Relaxed structures: amorphous Ge25Sb20As18S37

A learned potential made each cell by melting and quenching, and DFT then relaxed it at 0 K.

A cell of the glass, with its volume free (18 As, 25 Ge, 37 S and 20 Sb atoms), relaxed in r2SCAN+rVV10:
100
Lattice="13.7641 0 0 0 13.7641 0 0 0 13.7641" pbc="T T T"
Ge 12.432 0.756 0.042
As 5.82 11.868 0.301
As 0.958 10.687 0.505
As 10.35 1.784 0.768
As 2.719 5.726 0.848
S 10.951 5.326 0.862
Ge 12.619 6.851 1.071
S 5.781 4.881 1.353
Ge 1.46 12.94 1.352
Sb 6.774 0.372 1.573
S 12.98 13.092 1.66
Ge 12.042 3.502 1.757
Ge 8.002 3.998 1.774
Sb 3.229 8.165 1.975
S 4.398 1.07 2.138
S 8.976 11.35 2.21
As 0.743 9.134 2.442
Ge 6.482 10.893 2.543
Ge 1.585 4.999 2.904
S 13.498 6.186 3.115
Sb 7.375 8.28 3.1
S 1.404 2.769 3.196
S 3.935 11.063 3.161
Ge 5.039 3.36 3.339
S 8.733 5.791 3.29
Ge 3.143 13.147 3.266
S 7.207 2.632 3.547
S 11.307 8.992 3.725
S 11.528 3.514 4.123
Ge 8.751 12.281 4.186
S 6.527 12.576 4.163
S 9.696 0.524 4.292
As 0.94 10.77 4.336
S 2.788 5.839 4.59
S 13.337 0.386 4.724
Ge 13.478 2.614 4.684
Ge 9.338 8.829 4.873
Sb 5.443 7.71 5.286
Ge 12.533 10.04 5.263
Sb 8.466 4.842 5.495
As 2.633 0.043 5.663
Ge 11.353 0.036 5.667
S 6.055 5.387 5.75
Sb 4.392 2.039 5.972
Sb 11.881 6.189 6.032
As 9.041 10.912 6.182
Sb 2.356 9.623 6.293
S 0.471 3.412 6.646
Sb 2.706 4.367 6.561
As 9.46 7.099 6.631
Sb 4.226 11.828 6.65
As 11.297 11.578 6.763
S 13.03 8.373 6.896
S 11.512 1.7 7.158
S 6.538 8.977 7.157
S 7.781 1.574 7.657
S 0.322 12.931 7.917
Ge 1.202 10.938 8.403
Ge 9.81 2.075 8.541
As 12.014 4.856 8.464
Sb 5.092 2.95 8.724
S 4.628 6.45 8.69
As 11.57 9.012 8.69
S 9.819 4.356 8.841
S 7.261 12.153 8.853
S 3.286 11.784 9.058
Ge 6.248 7.945 9.158
Ge 1.902 0.154 9.319
Ge 7.314 0.492 9.626
Ge 12.343 6.95 9.793
As 8.438 7.068 9.898
S 2.953 3.591 9.957
S 5.177 0.973 10.145
S 13.022 1.487 10.071
S 0.888 7.173 10.094
Ge 13.187 10.229 10.198
S 11.683 11.958 10.422
As 9.29 9.27 10.608
Ge 7.376 10.865 10.682
Sb 9.677 0.821 10.864
Sb 3.825 5.679 10.866
As 5.382 9.482 10.873
Sb 12.991 3.477 11.536
S 6.015 4.542 11.493
S 1.234 12.727 11.48
Ge 12.817 13.529 11.521
S 11.474 6.945 11.824
Sb 7.665 6.229 12.329
Ge 1.003 7.906 12.255
Sb 10.094 3.28 12.368
Sb 12.476 9.144 12.763
As 6.192 8.387 12.941
As 7.998 11.866 12.856
Sb 2.381 0.641 13.018
Sb 3.066 9.455 13.183
Sb 8.773 9.34 13.274
S 6.877 1.918 13.376
Ge 5.018 3.29 13.45
S 0.737 5.92 13.479
As 0.451 2.429 13.687

A cell of the glass, with its volume free (18 As, 25 Ge, 37 S and 20 Sb atoms), relaxed in r2SCAN+rVV10:
100
Lattice="13.8156 0 0 0 13.8156 0 0 0 13.8156" pbc="T T T"
Sb 4.421 3.125 0.142
Sb 5.441 12.701 0.221
Ge 8.268 13.013 0.368
S 12.561 6.765 0.762
S 7.101 5.309 0.871
S 6.916 8.708 0.915
As 0.045 11.764 1.018
S 2.201 5.514 1.066
S 12.703 1.851 1.303
Sb 8.788 7.06 1.28
As 7.312 1.514 1.439
S 1.685 13.17 1.63
S 10.215 4.228 1.888
S 8.834 11.414 1.972
Sb 4.751 1.043 2.091
Ge 8.027 3.75 2.199
Ge 0.444 6.388 2.16
S 12.098 12.189 2.34
S 1.284 8.308 2.905
Ge 6.021 8.663 2.947
S 4.511 10.33 2.907
Ge 12.156 0.498 2.979
Ge 1.311 2.991 3.109
As 9.922 1.179 3.745
S 5.128 6.74 3.65
Ge 8.803 12.785 3.696
As 13.586 4.881 3.963
Sb 13.056 9.217 3.978
Sb 2.013 12.904 4.078
S 6.618 13.193 4.133
S 3.084 3.49 4.474
As 9.921 6.898 4.465
S 7.378 9.563 4.521
As 0.174 1.009 4.56
Ge 7.785 4.166 4.602
Ge 5.774 11.173 4.597
Ge 6.46 6.07 5.393
S 6.953 2.276 5.463
As 10.005 4.623 5.489
Sb 1.948 5.415 5.465
S 9.74 12.012 5.609
Sb 0.682 10.89 5.815
Sb 12.224 7.235 5.909
Ge 10.549 0.293 5.951
Sb 3.044 9.317 6.289
As 12.909 0.002 6.567
Sb 8.381 7.56 6.569
As 4.551 11.506 6.641
S 11.277 9.31 6.867
S 5.113 5.162 7.014
Ge 5.821 3.044 7.203
S 4.141 1.542 7.267
S 9.12 5.353 7.449
S 9.908 1.786 7.523
As 0.782 3.807 7.489
S 0.713 7.234 7.994
S 7.047 13.279 8.115
Sb 6.023 9.852 8.225
Ge 13.009 9.895 8.396
Sb 12.992 1.806 8.512
Ge 2.619 2.518 8.566
Sb 8.573 11.32 8.551
Ge 8.247 1.097 8.897
Sb 2.34 9.417 9.121
S 1.365 0.745 9.156
S 6.947 2.91 9.183
Ge 0.264 5.491 9.246
S 12.094 11.926 9.235
S 3.603 7.283 9.52
S 9.703 8.57 9.576
As 4.359 11.204 9.813
S 10.627 4.503 10.206
Ge 11.872 8.516 10.232
As 3.847 3.602 10.406
S 6.97 7.37 10.355
S 9.288 0.674 10.833
Ge 12.175 6.022 10.798
As 1.8 4.703 11.164
Ge 4.963 7.892 11.15
Ge 11.509 11.66 11.402
Sb 8.773 12.076 11.44
Ge 8.429 8.791 11.487
S 1.473 11.853 11.633
As 5.85 0.337 11.834
As 12.939 1.356 11.763
Sb 8.692 4.782 11.831
Sb 3.38 1.4 11.915
As 4.948 10.182 11.942
S 11.867 9.598 12.228
S 1.293 8.26 12.333
Ge 13.426 12.832 12.596
S 9.612 7.007 12.674
Ge 2.454 6.457 12.831
As 6.795 2.342 12.97
S 4.639 6.597 12.957
Sb 0.711 3.151 13.115
Ge 12.592 5.075 13.066
Sb 2.539 10.289 13.25
As 11.152 1.372 13.517
Ge 10.535 3.783 13.494

A cell of the glass, with its volume free (18 As, 25 Ge, 37 S and 20 Sb atoms), relaxed in r2SCAN+rVV10:
100
Lattice="13.6975 0 0 0 13.6975 0 0 0 13.6975" pbc="T T T"
S 0.511 0.312 0.131
S 6.588 7.781 0.148
Sb 5.547 9.977 0.058
S 10.883 13.061 0.249
Sb 3.166 2.722 0.321
S 12.569 6.091 0.423
Sb 1.328 6.35 0.742
S 12.851 10.072 0.807
Sb 10.875 8.562 1.112
S 1.37 3.964 1.417
As 10.059 2.511 1.464
Ge 6.176 5.997 1.613
S 8.023 11.292 1.57
Sb 7.337 0.508 1.831
Sb 12.833 12.676 1.787
As 9.542 4.834 2.02
Ge 0.702 9.175 2.41
S 1.802 11.331 2.365
S 6.389 2.822 2.459
Ge 11.835 5.573 2.546
S 4.063 6.608 2.481
Sb 4.749 13.165 2.656
Ge 9.388 10.005 2.809
As 11.95 1.763 2.934
Sb 5.91 10.552 2.912
S 11.7 7.698 3.312
Sb 7.6 7.767 3.511
S 10.68 11.797 3.536
As 12.952 3.778 4.016
Ge 3.414 5.463 4.297
Ge 8.177 0.756 4.407
Ge 8.981 4.432 4.379
S 1.401 6.503 4.364
S 3.223 3.265 4.58
Ge 1.463 11.663 4.579
As 6.95 2.947 4.652
S 4.013 9.439 4.672
S 0.462 0.007 4.805
As 10.628 1.168 4.934
As 13.646 9.79 5.136
S 8.754 6.483 5.277
Ge 5.615 7.918 5.318
As 4.969 13.681 5.271
Ge 11.595 11.09 5.482
Ge 10.989 3.544 5.559
As 7.136 12.526 5.575
Ge 1.414 2.768 6.028
S 4.737 5.984 6.001
S 9.807 9.98 6.155
Sb 3.66 11.488 6.201
Ge 0.886 6.654 6.507
Sb 12.357 13.447 6.51
S 12.396 6.961 6.638
S 6.7 8.68 7.145
S 1.063 4.747 7.671
Sb 1.037 10.217 7.683
As 5.556 2.133 7.83
S 2.095 8.013 7.801
Ge 7.554 12.881 8.003
S 9.657 0.052 8.121
S 7.46 4.977 8.074
Sb 10.795 3.59 8.243
Sb 2.956 2.114 8.424
Ge 12.579 5.61 8.5
Ge 9.995 9.768 8.463
S 2.673 13.346 8.519
Ge 7.593 7.154 8.568
S 9.807 7.458 8.696
S 12.39 10.215 8.661
As 5.092 10.492 8.968
Sb 13.164 1.981 9.062
As 7.623 10.744 9.204
S 4.046 5.344 9.255
Ge 5.874 4.028 9.396
As 6.232 0.543 9.564
Ge 4.371 12.652 9.891
Ge 10.072 13.463 10.339
S 6.755 7.42 10.613
As 12.498 13.52 10.569
S 1.678 10.267 10.676
S 13.626 3.492 11.001
Sb 12.435 6.957 10.958
Ge 5.336 9.111 10.985
Ge 3.043 4.799 11.198
Sb 12.591 9.924 11.211
As 2.034 2.514 11.393
Sb 10.2 3.554 11.448
Ge 2.923 8.501 11.439
S 9.001 1.409 11.484
As 1.332 6.611 11.629
Sb 8.588 11.579 11.614
S 10.048 9.63 11.814
Sb 6.401 3.215 12.003
S 3.912 12.842 12.087
S 8.268 4.809 12.304
Ge 2.066 11.514 12.746
Ge 12.248 0.768 12.828
As 4.619 4.824 13.168
As 11.834 3.095 13.533
S 3.119 9.276 13.653

A cell of the glass, with its volume free (18 As, 25 Ge, 37 S and 20 Sb atoms), relaxed in r2SCAN+rVV10:
100
Lattice="13.7608 0 0 0 13.7608 0 0 0 13.7608" pbc="T T T"
As 11.719 0.721 0.13
Ge 4.146 12.898 0.291
Sb 7.071 7.449 0.69
S 1.159 10.541 0.665
S 9.225 8.712 0.837
S 8.161 2.295 0.981
S 11.359 11.269 1.016
S 10.852 4.17 1.13
S 0.829 4.441 1.346
Ge 7.028 0.413 1.463
Sb 0.484 1.847 1.638
Ge 10.29 2.03 1.678
S 3.263 7.08 1.729
S 8.365 12.409 1.802
S 12.997 7.661 2.094
S 7.647 5.62 2.273
Ge 2.499 5.178 2.826
Ge 3.533 13.22 2.759
S 5.547 9.513 2.884
S 2.505 1.613 3.035
Sb 12.844 5.381 3.061
Ge 12.058 11.053 3.168
S 13.71 12.637 3.204
As 5.625 0.766 3.455
Sb 4.637 3.978 3.717
Ge 3.947 8.109 3.657
Ge 8.899 13.114 3.865
As 9.789 1.674 4.037
Ge 12.416 8.692 4.035
As 2.042 9.624 4.017
Ge 7.135 6.456 4.296
As 8.612 8.456 4.374
S 1.126 5.804 4.506
S 10.352 11.531 4.601
As 10.621 7.112 4.781
Ge 6.726 10.344 4.815
As 13.237 2.805 4.852
As 4.819 6.312 5.117
Sb 3.303 11.6 5.228
As 6.774 13.101 5.178
Ge 0.857 12.74 5.297
As 11.708 0.909 5.385
S 8.066 4.805 5.6
Ge 1.297 1.433 5.944
Sb 0.528 8.68 5.991
Ge 5.364 2.781 6.277
As 12.142 4.433 6.376
S 5.532 9.284 6.475
S 3.485 1.316 6.644
As 7.358 1.118 6.78
Sb 9.534 8.346 6.871
Sb 13.147 11.244 6.96
Sb 10.288 2.54 7.075
Ge 8.186 6.066 7.462
Sb 1.831 5.702 7.847
Ge 2.909 11.06 7.811
S 7.979 11.256 7.838
S 0.444 1.814 8.098
S 3.069 8.79 8.17
S 6.198 6.262 8.498
Ge 6.004 10.322 8.506
Ge 5.528 4.063 8.577
Sb 13.282 4.278 8.715
S 1.018 11.815 8.75
S 4.647 12.176 8.695
S 9.308 4.606 8.81
As 10.587 13.173 8.788
S 11.949 6.906 8.871
Sb 7.877 13.405 9.009
As 11.32 1.641 9.449
Sb 2.487 1.508 9.459
As 3.227 4.117 9.474
Sb 12.899 8.989 9.938
Sb 1.794 7.687 9.984
S 6.391 3 10.351
Sb 10.5 5.827 10.572
Ge 5.15 8.848 10.603
S 9.605 10.44 10.969
As 8.456 7.457 11.079
Ge 10.839 12.32 11.09
S 0.781 2.218 11.288
S 3.272 10.362 11.277
Sb 9.567 2.328 11.378
S 13.009 11.882 11.639
Sb 2.68 4.896 12.027
S 4.824 6.015 12.13
S 6.416 9.883 12.423
Ge 6.177 4.082 12.453
As 12.402 8.203 12.522
Ge 9.974 8.801 12.488
S 2.593 13.343 12.463
S 8.09 5.863 12.669
As 9.691 13.746 12.691
Sb 11.979 3.228 12.833
Ge 1.906 1.586 13.116
S 5.986 0.188 13.275
S 3.639 3.029 13.348
Ge 4.464 10.526 13.26
Sb 2.471 8.764 13.352
Ge 12.944 10.453 13.399

A cell of the glass, with its volume free (18 As, 25 Ge, 37 S and 20 Sb atoms), relaxed in r2SCAN+rVV10:
100
Lattice="13.8704 0 0 0 13.8704 0 0 0 13.8704" pbc="T T T"
As 3.774 6.022 0.063
S 7.671 5.727 0.242
As 5.51 9.177 0.201
S 11.61 6.753 0.47
Sb 1.378 12.198 0.541
S 4.56 2.786 0.954
As 3.261 8.987 1.352
Ge 6.708 7.378 1.52
Ge 3.635 0.887 1.628
S 12.98 10.044 1.598
Ge 11.536 8.373 1.99
S 9.574 9.508 1.963
S 10.181 1.105 2.126
S 1.527 1.249 2.281
Sb 10.263 12.459 2.412
Sb 4.909 5.79 2.515
As 2.678 11.005 2.599
S 7.846 12.801 3.038
S 4.884 13.685 3.041
Sb 1.183 6.942 3.12
Ge 8.336 8.053 3.233
S 7.107 2.821 3.315
As 3.701 7.908 3.539
Ge 8.475 1.089 3.561
Sb 0.518 9.716 3.64
S 11.906 7.299 3.841
Ge 6.031 10.932 3.929
S 3.412 3.581 4.272
Ge 1.874 1.909 4.41
S 10.412 4.36 4.704
S 12.878 13.222 4.743
S 13.833 2.916 4.855
Ge 9.465 6.441 4.908
S 7.409 9.334 4.873
Ge 4.867 0.614 5.319
S 7.208 5.823 5.278
Sb 10.797 10.132 5.417
As 6.748 3.667 5.481
S 2.537 0.264 5.712
S 9.142 0.955 5.673
Ge 0.874 6.278 5.729
Ge 9.058 3.17 6.037
S 5.545 12.176 6.034
Sb 12.413 1.323 6.126
Ge 2.854 4.867 6.08
S 4.506 6.306 6.532
Sb 13.135 11.48 6.55
S 9.29 11.715 6.496
Sb 3.349 11.077 6.693
Sb 10.63 7.735 7.048
As 1.228 8.354 6.992
As 13.011 5.214 7.116
S 2.848 3.511 7.829
Ge 3.327 7.601 7.959
As 5.009 9.402 8.044
As 0.347 1.061 8.116
S 9.734 3.391 8.19
Ge 0.644 3.522 8.15
Sb 10.959 12.297 8.317
Ge 13.267 7.447 8.457
Sb 8.334 8.395 8.59
S 7.737 0.284 8.723
Ge 3.069 12.111 9.286
S 6.393 3.637 9.442
S 4.205 0.16 9.526
Ge 8.228 2.333 9.528
As 9.018 10.813 9.54
Sb 13.227 10.275 9.713
As 12.608 0.795 9.944
S 3.051 6.503 9.938
Ge 0.83 6.501 10.248
As 4.374 10.251 10.285
Ge 6.261 13.586 10.338
S 0.533 4.072 10.437
Sb 12.033 3.344 10.802
S 11.441 6.488 10.795
Ge 1.044 12.024 10.799
Sb 8.856 6.675 10.88
S 5.993 6.923 11.105
As 6.515 11.214 11.078
S 3.46 3.14 11.306
Ge 5.658 3.264 11.547
As 0.485 0.468 11.619
Ge 9.892 10.137 11.727
As 10.234 13.74 11.794
Ge 4.146 8.134 12.033
Sb 8.936 2.168 12.152
As 12.292 10.108 12.183
As 6.536 1.104 12.398
S 0.652 6.999 12.433
Ge 12.367 7.667 12.446
S 1.902 10.742 12.514
S 8.846 8.389 12.602
Ge 5.884 5.423 12.796
S 12.306 2.921 13.211
Sb 12.371 0.459 13.438
Sb 9.155 12.005 13.523
Sb 2.619 3.614 13.553
S 3.342 13.531 13.669
Sb 6.171 11.844 13.779

A cell of the glass, with its volume free (18 As, 25 Ge, 37 S and 20 Sb atoms), relaxed in r2SCAN+rVV10:
100
Lattice="13.8681 0 0 0 13.8681 0 0 0 13.8681" pbc="T T T"
Ge 0.741 2.394 0.012
Sb 9.418 12.697 0.051
As 12.785 4.01 0.27
Ge 7.873 5.826 0.469
S 11.016 9.179 0.739
Ge 11.106 2.308 0.936
Sb 7.59 3.142 0.918
Sb 11.985 12.185 1.246
S 1.66 5.801 1.251
Ge 2.506 9.161 1.401
Sb 5.177 9.467 1.451
S 1.927 11.387 1.503
Ge 13.01 8.499 1.645
Sb 4.269 12.25 1.576
S 2 1.647 1.656
As 8.097 13.684 2.175
S 9.614 3.266 2.339
As 12.146 0.674 2.437
S 8.104 6.916 2.405
S 6.04 3.598 2.716
As 12.364 6.509 2.948
Sb 8.065 11.171 3.148
Ge 0.917 6.162 3.236
Ge 0.635 1.601 3.556
As 4.509 6.466 3.671
As 1.933 8.491 3.748
Sb 13.783 10.238 3.678
Sb 10.8 11.519 3.84
Sb 10.011 0.463 3.998
Sb 6.967 5.478 4.085
S 1.958 13.58 4.099
Sb 4.547 9.024 4.348
S 11.586 4.203 4.911
Sb 1.498 4.226 4.977
Sb 11.994 8.171 5.007
Sb 4.912 0.93 5.237
S 7.702 8.321 5.329
S 5.277 12.308 5.251
As 7.434 11.917 5.705
Ge 3.538 5.677 5.79
S 7.092 1.531 6.213
S 4.994 4.06 6.346
Ge 13.198 4.908 6.331
Ge 1.799 13.486 6.285
Ge 9.6 7.443 6.369
S 1.853 11.25 6.695
S 13.715 0.605 6.751
Sb 10.706 2.83 6.798
S 13.12 7.086 6.89
Ge 7.375 9.805 7.013
S 3.444 0.78 7.242
S 12.202 11.262 7.27
Sb 8.672 4.865 7.439
S 3.179 7.131 7.453
Sb 8.239 13.655 7.529
S 12.591 3.733 8.134
As 9.457 9.247 8.189
Sb 4.978 9.839 8.178
Ge 0.285 11.114 8.296
Ge 4.828 3.958 8.627
Ge 10.563 11.585 8.89
Ge 13.862 0.643 8.979
S 6.31 5.713 9.007
S 8.157 2.677 9.183
As 5.137 12.297 9.243
Ge 3.229 5.806 9.324
S 0.51 9.162 9.309
As 10.029 5.802 9.515
S 11.732 0.789 9.645
S 1.588 1.979 9.727
S 0.991 5.531 9.665
S 0.85 12.634 9.817
Ge 5.909 1.941 9.877
Ge 8.454 7.794 9.941
As 5.847 8.52 10.453
Ge 0.802 3.711 10.922
As 9.07 3.959 10.871
S 11.515 11.129 10.942
Sb 7.245 12.06 10.879
Ge 6.899 5.074 11.116
As 3.544 7.604 11.091
Ge 13.103 9.586 11.13
As 3.695 11.348 11.121
S 12.278 7.486 11.447
S 5.595 3.359 11.692
As 12.343 3.828 11.714
Ge 12.051 1.398 11.806
S 8.886 8.873 11.935
As 5.647 10.283 12.138
S 6.42 13.845 12.361
S 2.216 3.543 12.631
Ge 6.508 7.007 12.608
Sb 3.985 13.432 12.749
S 0.441 10.258 12.817
S 13.816 0.475 12.866
As 9.865 1.268 12.928
S 4.236 6.604 12.942
Ge 10.607 7.825 12.87
S 9.992 5.751 13.428
As 0.893 8.046 13.773
